Relaxed crystal structures

PdTl2Po2 (Pbam), relaxed in r2SCAN+rVV10:
{"group": "Pbam", "cell": {"a": 6.177, "b": 11.99, "c": 4.09}, "sites": [["Pd", "2a", 0, 0, 0], ["Tl", "4g", 0.1433, 0.3528, 0], ["Po", "4h", 0.1965, 0.1174, 0.5]]}

TlPo2 (I4/mmm), relaxed in r2SCAN+rVV10:
{"group": "I4/mmm", "cell": {"a": 4.624, "c": 11.192}, "sites": [["Tl", "2a", 0, 0, 0], ["Po", "4d", 0, 0.5, 0.25]]}

CsTlPo4 (P4/mmm), relaxed in r2SCAN+rVV10:
{"group": "P4/mmm", "cell": {"a": 4.655, "c": 12.002}, "sites": [["Cs", "1a", 0, 0, 0], ["Tl", "1d", 0.5, 0.5, 0.5], ["Po", "4i", 0, 0.5, 0.2683]]}

CsTlPo4 (P4/mmm), relaxed in PBE:
{"group": "P4/mmm", "cell": {"a": 4.714, "c": 12.235}, "sites": [["Cs", "1a", 0, 0, 0], ["Tl", "1d", 0.5, 0.5, 0.5], ["Po", "4i", 0, 0.5, 0.2683]]}

Cs2TlPo6 (I4/mmm), relaxed in r2SCAN+rVV10:
{"group": "I4/mmm", "cell": {"a": 4.666, "c": 36.791}, "sites": [["Tl", "2a", 0, 0, 0], ["Cs", "4e", 0, 0, 0.3369], ["Po", "8g", 0, 0.5, 0.0755], ["Po", "4d", 0, 0.5, 0.25]]}

Rb2TlPo6 (I4/mmm), relaxed in r2SCAN+rVV10:
{"group": "I4/mmm", "cell": {"a": 4.666, "c": 35.197}, "sites": [["Tl", "2a", 0, 0, 0], ["Rb", "4e", 0, 0, 0.3352], ["Po", "8g", 0, 0.5, 0.0788], ["Po", "4d", 0, 0.5, 0.25]]}

Rb2TlPo6 (Immm), relaxed in r2SCAN+rVV10:
{"group": "Immm", "cell": {"a": 13.849, "b": 4.725, "c": 11.712}, "sites": [["Tl", "2a", 0, 0, 0], ["Rb", "4e", 0.3357, 0, 0], ["Po", "4j", 0.5, 0, 0.2653], ["Po", "8m", 0.1652, 0, 0.2454]]}

RbPo2 (I4/mmm), relaxed in r2SCAN+rVV10:
{"group": "I4/mmm", "cell": {"a": 4.697, "c": 11.99}, "sites": [["Rb", "2a", 0, 0, 0], ["Po", "4d", 0, 0.5, 0.25]]}

Rb2TlPo6 (P4/mmm), relaxed in r2SCAN+rVV10:
{"group": "P4/mmm", "cell": {"a": 4.666, "c": 17.56}, "sites": [["Tl", "1a", 0, 0, 0], ["Rb", "2g", 0, 0, 0.3291], ["Po", "4i", 0, 0.5, 0.1576], ["Po", "2e", 0, 0.5, 0.5]]}
